Relaxed structures: Fm-3m Au(111) on P4/mmm MnIr(112)

8 cells of Au(111) on 3 of MnIr(112), with [1-21] along [11-1]; the film is strained by +4.8% and −0.5% in the plane and −2.8% along its normal. The learned potential PET-MAD placed the film on the substrate, for up to three pairs of terminations. DFT then relaxed up to 6 Å on each side of the interface, with the rest of the substrate held and the rest of the film rigid, and the same atoms of each slab alone.

The interface (Au40Ir27Mn27), relaxed in r2SCAN+rVV10:
94
Lattice="0 5.2759 0 -11.5754 0 0 0 0 35.84" pbc="T T F"
Ir -7.717 1.902 6.957
Ir -3.858 1.902 6.957
Ir 0 1.902 6.957
Mn -7.717 4.54 6.957
Mn -3.858 4.54 6.957
Mn 0 4.54 6.957
Mn -9.646 0.675 8.273
Mn -5.788 0.675 8.273
Mn -1.929 0.675 8.273
Ir -9.646 3.313 8.273
Ir -5.788 3.313 8.273
Ir -1.929 3.313 8.273
Mn -7.717 2.086 9.588
Mn -3.858 2.086 9.588
Mn 0 2.086 9.588
Ir -7.717 4.724 9.588
Ir -3.858 4.724 9.588
Ir 0 4.724 9.588
Ir -9.646 0.859 10.904
Ir -5.788 0.859 10.904
Ir -1.929 0.859 10.904
Mn -9.646 3.497 10.904
Mn -5.788 3.497 10.904
Mn -1.929 3.497 10.904
Ir -7.717 2.27 12.22
Ir -3.858 2.27 12.22
Ir 0 2.27 12.22
Mn -7.717 4.908 12.22
Mn -3.858 4.908 12.22
Mn 0 4.908 12.22
Mn -9.64 1.038 13.547
Mn -1.936 1.038 13.547
Ir -9.641 3.681 13.524
Ir -5.788 3.691 13.52
Ir -1.934 3.681 13.524
Mn -5.788 1.05 13.579
Mn -7.701 2.453 14.841
Mn -3.875 2.453 14.841
Mn 0 2.453 14.813
Ir 0 5.091 14.832
Ir -7.711 5.088 14.856
Ir -3.865 5.088 14.856
Ir -9.655 1.26 16.126
Ir -1.921 1.26 16.126
Ir -5.788 1.265 16.238
Mn -9.664 3.871 16.181
Mn -5.788 3.874 16.201
Mn -1.912 3.871 16.181
Mn 0 0.021 17.428
Ir -7.777 2.629 17.432
Ir -3.798 2.629 17.433
Ir 0 2.626 17.394
Mn -7.77 5.271 17.467
Mn -3.806 5.271 17.468
Au -5.79 1.325 19.1
Au -9.909 3.951 19.121
Au -1.674 3.951 19.114
Au -8.717 1.296 19.631
Au -2.867 1.297 19.635
Au -0.005 1.266 19.724
Au -7.15 3.963 19.709
Au -4.433 3.962 19.707
Au -0.003 4.756 21.786
Au -7.207 2.197 21.87
Au -4.376 2.198 21.871
Au -10.118 2.271 21.878
Au -1.464 2.27 21.879
Au -8.751 4.853 21.859
Au -5.79 4.949 21.913
Au -2.829 4.851 21.858
Au -10.132 0.521 24.152
Au -7.238 0.521 24.152
Au -4.344 0.521 24.152
Au -1.45 0.521 24.152
Au -8.685 3.159 24.152
Au -5.791 3.159 24.152
Au -2.897 3.159 24.152
Au -0.003 3.159 24.152
Au -8.685 1.422 26.45
Au -5.791 1.422 26.45
Au -2.897 1.422 26.45
Au -0.003 1.422 26.45
Au -10.132 4.06 26.45
Au -7.238 4.06 26.45
Au -4.344 4.06 26.45
Au -1.45 4.06 26.45
Au -10.13 2.322 28.797
Au -7.236 2.322 28.797
Au -4.342 2.322 28.797
Au -1.449 2.322 28.797
Au -8.683 4.96 28.797
Au -5.789 4.96 28.797
Au -2.896 4.96 28.797
Au -0.002 4.96 28.797

The strained slab of Fm-3m Au(111) alone (Au40), relaxed in r2SCAN+rVV10:
40
Lattice="0 5.2759 0 -11.5754 0 0 0 0 22.4" pbc="T T F"
Au -11.573 1.266 6.61
Au -8.68 1.26 6.609
Au -5.785 1.255 6.608
Au -2.892 1.264 6.608
Au -10.128 3.903 6.609
Au -7.234 3.894 6.609
Au -4.339 3.896 6.609
Au -1.446 3.904 6.609
Au -10.129 2.195 8.918
Au -7.235 2.191 8.919
Au -4.342 2.192 8.919
Au -1.448 2.196 8.918
Au -8.682 4.831 8.919
Au -5.788 4.829 8.918
Au -2.895 4.833 8.918
Au -0.001 4.834 8.919
Au -10.13 0.491 11.2
Au -7.237 0.491 11.2
Au -4.343 0.491 11.2
Au -1.449 0.491 11.2
Au -8.684 3.129 11.2
Au -5.79 3.129 11.2
Au -2.896 3.129 11.2
Au -0.002 3.129 11.2
Au -8.683 1.392 13.497
Au -5.79 1.392 13.497
Au -2.896 1.392 13.497
Au -0.002 1.392 13.497
Au -10.13 4.03 13.497
Au -7.237 4.03 13.497
Au -4.343 4.03 13.497
Au -1.449 4.03 13.497
Au -10.129 2.291 15.844
Au -7.235 2.291 15.844
Au -4.341 2.291 15.844
Au -1.447 2.291 15.844
Au -8.682 4.929 15.844
Au -5.788 4.929 15.844
Au -2.894 4.929 15.844
Au -0.001 4.929 15.844
